Relaxed structures from a DFT study of In on W's site at the 1/2⟨111⟩ screw dislocation in W (Im-3m)

They can include metastable forms and reference structures, such as a clean host or a free molecule. Learned potentials proposed many of the starting structures, and made any amorphous part.

The defect in the dipole's cell (InW692), relaxed in PBEsol with the first 510 atoms held:
693
Lattice="27.0911 -24.573 1.3645 27.0911 24.573 -1.3645 0 0 8.1959" pbc="T T T"
W 27.739 21.22 -1.048
W 14.846 12.286 -0.56
W 38.057 12.286 -0.622
W 18.725 10.058 -0.394
W 34.188 10.056 -0.444
W 18.725 14.513 -0.394
W 34.188 14.516 -0.444
W 18.73 5.598 -0.292
W 22.596 7.825 -0.271
W 30.321 7.82 -0.297
W 26.46 10.053 -0.285
W 22.595 12.285 -0.315
W 30.324 12.285 -0.341
W 26.46 14.517 -0.285
W 22.596 16.746 -0.27
W 30.321 16.75 -0.297
W 30.312 3.35 -0.165
W 26.457 5.587 -0.202
W 26.457 18.983 -0.201
W 30.312 21.222 -0.164
W 18.73 1.13 -0.056
W 9.648 3.382 -0.082
W 22.593 3.359 -0.137
W 44.512 5.593 -0.102
W 26.447 1.117 -0.048
W 26.448 23.455 -0.047
W 40.648 3.377 0.072
W 9.663 7.834 0.073
W 34.16 -3.37 0.227
W 14.889 -1.138 0.218
W 38.027 -1.144 0.23
W 40.638 7.83 0.151
W 47.11 -3.366 0.29
W 13.558 5.616 0.33
W 13.552 10.061 0.293
W 4.501 -1.111 0.377
W 43.255 -1.134 0.372
W 50.966 -1.122 0.412
W 36.764 5.599 0.416
W 36.767 10.057 0.356
W 36.767 14.515 0.355
W 14.84 -5.6 0.491
W 8.349 1.134 0.536
W 47.103 1.11 0.531
W 17.436 7.83 0.506
W 32.897 7.823 0.546
W 17.432 12.285 0.46
W 32.9 12.285 0.502
W 32.897 16.749 0.546
W 38.052 -10.062 0.614
W 38.046 -5.617 0.577
W 4.494 3.365 0.618
W 21.306 10.056 0.584
W 29.036 10.053 0.603
W 25.172 12.285 0.616
W 21.306 14.514 0.584
W 29.035 14.518 0.603
W 13.577 1.143 0.677
W 36.715 1.137 0.689
W 17.444 3.369 0.681
W 32.885 3.353 0.693
W 21.307 5.595 0.679
W 29.031 5.586 0.688
W 25.172 7.822 0.658
W 25.172 16.748 0.659
W 21.307 18.976 0.68
W 29.031 18.985 0.689
W 10.966 -7.831 0.756
W 41.941 -7.835 0.835
W 10.956 -3.378 0.835
W 25.167 3.355 0.781
W 43.236 3.365 0.773
W 25.166 21.217 0.783
W 21.302 1.125 0.865
W 29.02 1.113 0.852
W 8.365 5.604 0.854
W 43.219 7.826 0.924
W 7.092 -5.594 1.009
W 41.956 -3.383 0.989
W 17.446 -1.116 1.026
W 32.874 -1.131 0.963
W 45.821 -5.601 1.074
W 39.346 1.143 1.141
W 12.257 3.415 1.137
W 39.347 5.603 1.138
W 12.257 7.837 1.137
W 39.348 10.059 1.138
W 32.874 -18.973 1.198
W 49.684 -3.36 1.23
W 7.067 -1.116 1.246
W 36.739 -3.383 1.285
W 45.821 -1.131 1.311
W 16.141 10.059 1.327
W 35.477 12.286 1.317
W 16.141 14.512 1.328
W 36.754 -7.834 1.438
W 13.556 -3.378 1.437
W 3.211 1.126 1.408
W 49.675 1.114 1.422
W 16.149 5.603 1.419
W 35.477 7.826 1.351
W 35.476 16.746 1.351
W 13.547 -12.287 1.528
W 36.758 -12.287 1.467
W 13.547 -7.831 1.515
W 35.459 3.365 1.501
W 20.017 7.828 1.501
W 23.884 10.054 1.53
W 31.611 10.053 1.461
W 20.015 12.285 1.454
W 27.748 12.285 1.518
W 23.884 14.516 1.531
W 31.611 14.518 1.461
W 20.017 16.743 1.502
W 10.935 1.141 1.594
W 41.98 1.137 1.584
W 7.069 3.37 1.591
W 45.81 3.354 1.582
W 23.882 5.591 1.617
W 31.605 5.588 1.551
W 27.747 7.82 1.56
W 27.747 16.75 1.561
W 23.882 18.98 1.618
W 31.605 18.983 1.552
W 40.643 -10.062 1.658
W 40.648 -5.617 1.696
W 16.163 1.133 1.737
W 31.592 1.111 1.744
W 20.019 3.365 1.655
W 27.739 3.351 1.683
W 27.739 21.22 1.684
W 9.673 -5.6 1.781
W 23.876 1.121 1.778
W 27.728 -23.452 1.859
W 44.527 -7.831 1.871
W 35.441 -1.134 1.903
W 10.956 5.617 1.943
W 41.931 5.599 1.859
W 41.928 10.058 1.919
W 23.865 -21.221 1.955
W 44.535 -3.37 2.048
W 40.669 -1.142 2.046
W 5.793 -3.355 2.058
W 16.145 -3.365 2.138
W 9.624 -1.138 2.056
W 38.057 7.83 2.124
W 38.057 12.286 2.11
W 35.455 -5.603 2.22
W 1.929 -1.114 2.218
W 48.393 -1.127 2.232
W 38.048 3.378 2.202
W 14.85 7.834 2.201
W 14.846 12.286 2.172
W 35.463 -14.513 2.311
W 5.783 1.13 2.329
W 52.247 1.117 2.321
W 18.725 10.058 2.338
W 34.188 10.056 2.288
W 18.725 14.513 2.338
W 34.188 14.516 2.288
W 44.537 1.116 2.394
W 14.865 3.382 2.354
W 48.383 3.351 2.439
W 18.73 5.598 2.44
W 34.182 5.592 2.377
W 30.321 7.82 2.435
W 26.46 10.053 2.447
W 22.595 12.285 2.417
W 30.324 12.285 2.391
W 26.46 14.517 2.447
W 30.321 16.75 2.435
W 39.348 -12.287 2.501
W 12.256 -10.059 2.502
W 39.347 -7.838 2.502
W 12.257 -5.603 2.502
W 39.347 -3.416 2.502
W 12.258 -1.144 2.499
W 26.457 5.587 2.53
W 22.596 7.825 2.461
W 22.596 16.746 2.462
W 26.457 18.983 2.531
W 34.158 1.115 2.613
W 9.648 3.382 2.65
W 22.593 3.359 2.595
W 30.312 3.35 2.567
W 44.512 5.593 2.63
W 30.312 21.222 2.568
W 18.73 1.13 2.676
W 26.447 1.117 2.684
W 26.448 23.455 2.685
W 43.239 -5.604 2.786
W 40.648 3.377 2.804
W 9.663 7.834 2.805
W 26.437 -21.217 2.856
W 8.368 -3.366 2.867
W 40.638 7.83 2.883
W 34.16 -3.37 2.959
W 47.11 -3.366 3.022
W 14.889 -1.138 2.95
W 38.027 -1.144 2.962
W 13.552 10.061 3.025
W 34.168 -16.743 3.132
W 4.501 -1.111 3.109
W 43.255 -1.134 3.104
W 50.966 -1.122 3.144
W 13.558 5.616 3.062
W 36.764 5.599 3.148
W 36.767 10.057 3.088
W 36.767 14.515 3.087
W 14.84 -5.6 3.223
W 17.436 7.83 3.238
W 17.432 12.285 3.192
W 32.9 12.285 3.234
W 38.052 -14.512 3.345
W 38.052 -10.062 3.346
W 38.046 -5.617 3.309
W 8.349 1.134 3.268
W 47.103 1.11 3.263
W 32.897 7.823 3.278
W 21.306 10.056 3.316
W 29.036 10.053 3.335
W 25.172 12.285 3.348
W 21.306 14.514 3.316
W 29.035 14.518 3.335
W 32.897 16.749 3.278
W 13.577 1.143 3.409
W 36.715 1.138 3.421
W 4.494 3.365 3.35
W 17.444 3.369 3.413
W 32.885 3.353 3.425
W 21.307 5.595 3.411
W 29.031 5.586 3.42
W 25.172 7.822 3.39
W 25.172 16.748 3.391
W 21.307 18.976 3.412
W 29.031 18.985 3.421
W 10.966 -7.831 3.488
W 25.167 3.355 3.513
W 43.236 3.365 3.505
W 25.166 21.217 3.515
W 41.941 -7.835 3.567
W 10.956 -3.378 3.567
W 21.302 1.125 3.597
W 29.02 1.113 3.584
W 8.365 5.604 3.586
W 7.092 -5.594 3.741
W 41.956 -3.383 3.721
W 32.874 -1.131 3.695
W 43.219 7.826 3.656
W 29.011 -21.213 3.774
W 45.821 -5.601 3.806
W 17.446 -1.116 3.758
W 32.874 -18.973 3.93
W 39.346 1.143 3.873
W 12.257 3.415 3.869
W 39.347 5.603 3.87
W 12.257 7.837 3.869
W 39.348 10.059 3.87
W 36.739 -3.383 4.017
W 49.684 -3.36 3.962
W 7.067 -1.116 3.978
W 45.821 -1.131 4.042
W 35.477 12.286 4.049
W 3.211 1.126 4.14
W 35.477 7.826 4.083
W 16.141 10.059 4.059
W 16.141 14.512 4.06
W 35.476 16.746 4.083
W 36.758 -12.287 4.199
W 13.547 -7.831 4.247
W 36.754 -7.834 4.17
W 13.556 -3.378 4.169
W 49.675 1.114 4.154
W 35.459 3.365 4.233
W 16.149 5.603 4.151
W 20.017 7.828 4.233
W 31.611 10.053 4.193
W 20.015 12.285 4.186
W 31.611 14.518 4.193
W 20.017 16.743 4.234
W 13.547 -12.287 4.26
W 10.935 1.141 4.326
W 41.98 1.137 4.316
W 7.069 3.37 4.323
W 45.811 3.354 4.314
W 23.882 5.591 4.349
W 31.605 5.588 4.283
W 27.747 7.82 4.292
W 23.884 10.054 4.262
W 27.748 12.285 4.25
W 23.884 14.516 4.263
W 27.747 16.75 4.293
W 31.605 18.983 4.283
W 40.643 -10.062 4.39
W 40.648 -5.617 4.428
W 20.019 3.365 4.387
W 27.739 3.351 4.415
W 23.882 18.98 4.35
W 27.739 21.22 4.416
W 9.673 -5.6 4.513
W 16.163 1.133 4.469
W 23.876 1.121 4.51
W 31.592 1.111 4.475
W 27.728 -23.452 4.591
W 44.527 -7.831 4.603
W 35.441 -1.134 4.635
W 41.931 5.599 4.591
W 23.865 -21.221 4.687
W 10.956 5.617 4.675
W 41.928 10.058 4.651
W 5.793 -3.355 4.79
W 44.535 -3.37 4.78
W 9.624 -1.138 4.788
W 40.669 -1.142 4.778
W 38.057 12.286 4.842
W 16.145 -3.365 4.87
W 38.048 3.378 4.934
W 14.85 7.834 4.933
W 38.057 7.83 4.856
W 14.846 12.286 4.904
W 35.463 -14.513 5.043
W 35.455 -5.603 4.952
W 1.929 -1.114 4.95
W 48.393 -1.127 4.964
W 34.188 10.056 5.02
W 34.188 14.516 5.02
W 5.783 1.13 5.061
W 44.537 1.116 5.126
W 52.247 1.117 5.053
W 14.865 3.382 5.086
W 34.182 5.592 5.109
W 18.725 10.058 5.07
W 22.595 12.285 5.149
W 30.324 12.285 5.123
W 18.725 14.513 5.07
W 39.348 -12.287 5.233
W 12.256 -10.059 5.234
W 39.347 -7.838 5.234
W 12.257 -5.603 5.234
W 39.347 -3.416 5.234
W 12.258 -1.144 5.231
W 48.383 3.351 5.171
W 18.73 5.598 5.172
W 22.596 7.825 5.193
W 30.321 7.82 5.167
W 26.46 10.053 5.179
W 26.46 14.517 5.179
W 22.596 16.746 5.194
W 30.321 16.75 5.167
W 34.158 1.115 5.345
W 22.593 3.359 5.327
W 30.312 3.35 5.299
W 26.457 5.587 5.262
W 26.457 18.983 5.263
W 30.312 21.222 5.3
W 18.73 1.13 5.408
W 26.447 1.117 5.416
W 9.648 3.382 5.382
W 44.512 5.593 5.362
W 26.448 23.455 5.417
W 43.239 -5.604 5.518
W 40.648 3.377 5.536
W 9.663 7.834 5.537
W 26.437 -21.217 5.588
W 8.368 -3.366 5.599
W 40.638 7.83 5.615
W 34.16 -3.37 5.691
W 14.889 -1.138 5.682
W 38.027 -1.144 5.694
W 47.11 -3.366 5.754
W 4.501 -1.111 5.841
W 43.255 -1.134 5.836
W 13.558 5.616 5.794
W 13.552 10.061 5.757
W 36.767 10.057 5.819
W 36.767 14.515 5.819
W 34.168 -16.743 5.864
W 50.966 -1.122 5.876
W 36.764 5.599 5.88
W 17.432 12.285 5.924
W 14.84 -5.6 5.955
W 38.046 -5.617 6.041
W 8.349 1.134 6
W 47.103 1.11 5.995
W 17.436 7.83 5.97
W 32.897 7.823 6.01
W 21.306 10.056 6.048
W 32.9 12.285 5.966
W 21.306 14.514 6.048
W 32.897 16.749 6.01
W 38.052 -14.512 6.077
W 38.052 -10.062 6.078
W 13.577 1.143 6.141
W 4.494 3.365 6.082
W 17.444 3.369 6.145
W 21.307 5.595 6.143
W 25.172 7.822 6.122
W 29.036 10.053 6.067
W 25.172 12.285 6.08
W 29.035 14.518 6.067
W 25.172 16.748 6.123
W 21.307 18.976 6.144
W 10.966 -7.831 6.22
W 36.715 1.138 6.153
W 25.167 3.355 6.245
W 32.885 3.353 6.157
W 43.236 3.365 6.237
W 29.031 5.586 6.152
W 29.031 18.985 6.153
W 25.166 21.217 6.247
W 41.941 -7.835 6.299
W 10.956 -3.378 6.299
W 21.302 1.125 6.329
W 29.02 1.113 6.316
W 8.365 5.604 6.318
W 32.874 -1.131 6.427
W 43.219 7.826 6.388
W 29.011 -21.213 6.506
W 7.092 -5.594 6.473
W 45.821 -5.601 6.538
W 41.956 -3.383 6.453
W 17.446 -1.116 6.49
W 39.346 1.143 6.604
W 12.257 3.415 6.601
W 39.347 5.603 6.602
W 12.257 7.837 6.601
W 39.348 10.059 6.602
W 32.874 -18.973 6.662
W 36.739 -3.383 6.749
W 49.684 -3.36 6.693
W 7.067 -1.116 6.71
W 45.821 -1.131 6.774
W 35.477 7.826 6.815
W 16.141 10.059 6.791
W 35.477 12.286 6.781
W 16.141 14.512 6.792
W 35.476 16.746 6.815
W 36.758 -12.287 6.931
W 36.754 -7.834 6.902
W 13.556 -3.378 6.901
W 3.211 1.126 6.872
W 49.675 1.114 6.886
W 16.149 5.603 6.883
W 31.611 10.053 6.925
W 20.015 12.285 6.918
W 31.611 14.518 6.926
W 13.547 -12.287 6.992
W 13.547 -7.831 6.979
W 41.98 1.137 7.048
W 35.459 3.365 6.965
W 45.81 3.354 7.046
W 31.605 5.588 7.015
W 20.017 7.828 6.965
W 27.747 7.82 7.024
W 23.884 10.054 6.994
W 27.748 12.285 6.982
W 23.884 14.516 6.995
W 20.017 16.743 6.966
W 27.747 16.75 7.025
W 31.605 18.983 7.016
W 40.643 -10.062 7.122
W 10.935 1.141 7.058
W 7.069 3.37 7.055
W 20.019 3.365 7.119
W 27.739 3.351 7.147
W 23.882 5.591 7.081
W 23.882 18.98 7.082
W 9.673 -5.6 7.245
W 40.648 -5.617 7.16
W 16.163 1.133 7.201
W 23.876 1.121 7.242
W 31.592 1.111 7.208
W 27.728 -23.452 7.323
W 44.527 -7.831 7.335
W 41.931 5.599 7.323
W 23.865 -21.221 7.419
W 35.441 -1.134 7.367
W 10.956 5.617 7.407
W 41.928 10.058 7.383
W 5.793 -3.355 7.522
W 44.535 -3.37 7.512
W 9.624 -1.138 7.52
W 40.669 -1.142 7.51
W 16.145 -3.365 7.602
W 38.057 7.83 7.588
W 35.455 -5.603 7.684
W 1.929 -1.114 7.682
W 48.393 -1.127 7.696
W 38.048 3.378 7.666
W 14.85 7.834 7.665
W 35.463 -14.513 7.775
W 5.783 1.13 7.793
W 52.247 1.117 7.785
W 14.865 3.382 7.819
W 34.182 5.592 7.841
W 44.537 1.116 7.858
W 48.383 3.351 7.903
W 39.348 -12.287 7.966
W 12.256 -10.059 7.966
W 39.347 -7.838 7.966
W 12.257 -5.603 7.966
W 39.347 -3.416 7.966
W 12.258 -1.144 7.963
W 34.158 1.115 8.077
W 43.239 -5.604 8.25
W 26.437 -21.217 8.32
W 8.368 -3.366 8.331
W 34.168 -16.743 8.596
W 38.052 -14.512 8.809
W 29.011 -21.213 9.238
W 18.718 -3.353 0.215
W 47.089 5.587 0.722
W 29.011 -3.359 1.042
W 25.157 -1.116 0.955
W 25.147 -18.986 1.108
W 25.146 -5.576 1.105
W 21.291 -3.35 1.073
W 21.282 -16.752 1.207
W 29.009 -16.749 1.176
W 25.144 -14.53 1.192
W 21.27 -12.291 1.25
W 29.022 -12.293 1.223
In 25.151 -10.054 1.191
W 21.271 -7.814 1.204
W 29.019 -7.821 1.177
W 32.875 -5.598 1.199
W 32.88 -14.515 1.301
W 17.415 -10.056 1.348
W 32.881 -10.059 1.303
W 17.42 -5.592 1.262
W 17.415 -14.517 1.351
W 20.011 -1.109 1.895
W 27.729 -1.12 1.86
W 27.722 -18.982 2.021
W 27.726 -5.585 2.024
W 31.586 -3.364 1.983
W 23.864 -3.35 1.955
W 23.857 -16.753 2.079
W 31.588 -16.745 2.137
W 27.726 -14.526 2.113
W 23.826 -12.338 2.145
W 27.783 -10.058 2.132
W 23.824 -7.768 2.095
W 31.59 -7.828 2.138
W 19.997 -5.586 2.087
W 19.991 -14.52 2.178
W 31.593 -12.287 2.185
W 19.984 -10.054 2.183
W 16.126 -12.287 2.322
W 35.466 -10.06 2.311
W 16.127 -7.827 2.288
W 22.584 -1.111 2.786
W 30.303 -1.126 2.773
W 18.717 -3.352 2.946
W 26.439 -3.354 2.857
W 22.572 -18.988 2.951
W 30.297 -18.977 2.959
W 26.434 -16.752 2.981
W 22.564 -14.527 3.039
W 26.426 -12.278 3.016
W 22.579 -10.054 3.028
W 26.424 -7.837 2.967
W 22.567 -5.577 2.951
W 30.298 -5.594 2.96
W 18.705 -16.751 3.094
W 30.3 -14.518 3.056
W 18.701 -12.286 3.138
W 30.309 -10.057 3.058
W 18.704 -7.823 3.094
W 34.171 -7.83 3.134
W 34.175 -12.287 3.179
W 14.837 -10.058 3.284
W 47.09 5.588 3.455
W 25.157 -1.117 3.687
W 25.147 -18.985 3.84
W 25.15 -5.58 3.842
W 29.013 -3.357 3.775
W 21.289 -3.345 3.805
W 21.28 -16.756 3.939
W 29.011 -16.75 3.909
W 25.146 -14.527 3.929
W 21.274 -7.818 3.94
W 29.015 -7.819 3.913
W 32.874 -5.599 3.931
W 32.879 -14.514 4.033
W 21.271 -12.289 3.986
W 29.017 -12.293 3.96
W 25.143 -10.058 3.98
W 32.885 -10.058 4.036
W 17.421 -5.592 3.995
W 17.416 -14.517 4.083
W 17.413 -10.056 4.082
W 20.012 -1.111 4.627
W 27.729 -1.119 4.592
W 27.72 -5.595 4.748
W 31.587 -3.364 4.715
W 23.863 -3.35 4.685
W 27.722 -18.983 4.752
W 23.855 -16.753 4.81
W 27.719 -14.514 4.838
W 27.733 -10.056 4.844
W 23.85 -7.811 4.811
W 19.998 -5.585 4.818
W 31.589 -16.746 4.869
W 19.993 -14.522 4.909
W 23.849 -12.298 4.858
W 31.593 -12.285 4.916
W 19.996 -10.054 4.907
W 31.59 -7.829 4.868
W 35.465 -10.06 5.044
W 16.125 -7.825 5.019
W 16.125 -12.288 5.053
W 22.584 -1.111 5.519
W 30.303 -1.125 5.506
W 26.44 -3.354 5.59
W 22.573 -18.989 5.683
W 30.297 -18.977 5.692
W 26.435 -16.751 5.714
W 26.439 -7.811 5.705
W 22.575 -5.589 5.684
W 30.297 -5.593 5.692
W 18.717 -3.353 5.679
W 18.705 -16.751 5.826
W 22.571 -14.515 5.773
W 30.299 -14.519 5.788
W 26.438 -12.298 5.753
W 22.555 -10.053 5.767
W 30.295 -10.057 5.79
W 18.704 -7.824 5.827
W 18.702 -12.285 5.871
W 34.174 -12.287 5.912
W 34.171 -7.829 5.866
W 14.836 -10.058 6.016
W 47.09 5.589 6.187
W 25.157 -1.118 6.418
W 29.013 -3.355 6.504
W 21.29 -3.348 6.535
W 25.147 -18.984 6.572
W 29.012 -16.752 6.639
W 25.145 -10.052 6.599
W 29.018 -7.823 6.636
W 25.145 -5.578 6.564
W 21.281 -16.754 6.669
W 25.142 -14.527 6.652
W 21.274 -12.293 6.709
W 29.019 -12.289 6.683
W 21.276 -7.814 6.663
W 17.421 -5.593 6.726
W 32.874 -5.599 6.662
W 17.416 -14.517 6.815
W 32.879 -14.515 6.765
W 17.41 -10.056 6.813
W 32.883 -10.059 6.765
W 27.73 -1.119 7.324
W 31.587 -3.363 7.447
W 23.864 -3.349 7.418
W 20.012 -1.111 7.359
W 27.722 -18.983 7.485
W 23.856 -16.754 7.542
W 23.862 -7.83 7.549
W 27.726 -5.583 7.482
W 31.589 -16.746 7.601
W 19.992 -14.52 7.642
W 27.726 -14.527 7.57
W 23.863 -12.273 7.597
W 31.592 -12.286 7.648
W 19.982 -10.054 7.641
W 27.707 -10.055 7.582
W 31.59 -7.828 7.601
W 19.997 -5.586 7.55
W 16.124 -12.287 7.786
W 35.464 -10.06 7.776
W 16.125 -7.826 7.752
W 30.304 -1.124 8.238
W 26.438 -3.353 8.32
W 22.584 -1.113 8.251
W 22.573 -18.987 8.415
W 30.298 -18.979 8.424
W 26.433 -16.752 8.445
W 26.461 -7.769 8.417
W 22.569 -5.578 8.408
W 30.298 -5.594 8.423
W 22.565 -14.526 8.496
W 30.3 -14.518 8.519
W 26.465 -12.341 8.466
W 22.507 -10.051 8.482
W 30.308 -10.057 8.515
W 18.706 -16.75 8.558
W 18.702 -12.286 8.602
W 34.173 -12.287 8.644
W 18.704 -7.823 8.557
W 34.17 -7.83 8.598
W 14.835 -10.058 8.748
